Relaxed surfaces of RbKLi2O2 (P4/nmm)

Miller indices refer to the conventional cell with roughly a = 3.5 Å, c = 13.2 Å. A slab's termination, or an adsorbate's site, needn't be the most stable one. Unless it was free, the lattice is the bulk crystal's, which may come from another functional.

A (001) slab (2 K, 4 Li, 4 O and 2 Rb atoms), relaxed in r2SCAN+rVV10:
12
Lattice="3.5359 0 0 0 3.5359 0 0 0 26.507" pbc="T T F"
Rb 2.652 2.652 7.916
O 0.884 0.884 9.225
Li 2.652 0.884 10.208
Li 0.884 2.652 10.208
O 2.652 2.652 11.229
K 0.884 0.884 12.278
K 2.652 2.652 14.229
O 0.884 0.884 15.278
Li 2.652 0.884 16.299
Li 0.884 2.652 16.299
O 2.652 2.652 17.282
Rb 0.884 0.884 18.591

A (001) slab (4 K, 8 Li, 8 O and 4 Rb atoms), relaxed in r2SCAN+rVV10 with the first 14 atoms held:
24
Lattice="3.5359 0 0 0 3.5359 0 0 0 39.7342" pbc="T T F"
K 0.884 0.884 12.282
K 2.652 2.652 14.225
O 0.884 0.884 15.278
Li 2.652 0.884 16.294
Li 0.884 2.652 16.294
O 2.652 2.652 17.297
Rb 0.884 0.884 18.557
Rb 2.652 2.652 21.177
O 0.884 0.884 22.438
Li 2.652 0.884 23.44
Li 0.884 2.652 23.44
O 2.652 2.652 24.456
K 0.884 0.884 25.509
K 2.652 2.652 27.453
Rb 2.652 2.652 7.916
O 0.884 0.884 9.225
Li 2.652 0.884 10.209
Li 0.884 2.652 10.209
O 2.652 2.652 11.232
O 0.884 0.884 28.503
Li 2.652 0.884 29.525
Li 0.884 2.652 29.525
O 2.652 2.652 30.509
Rb 0.884 0.884 31.818
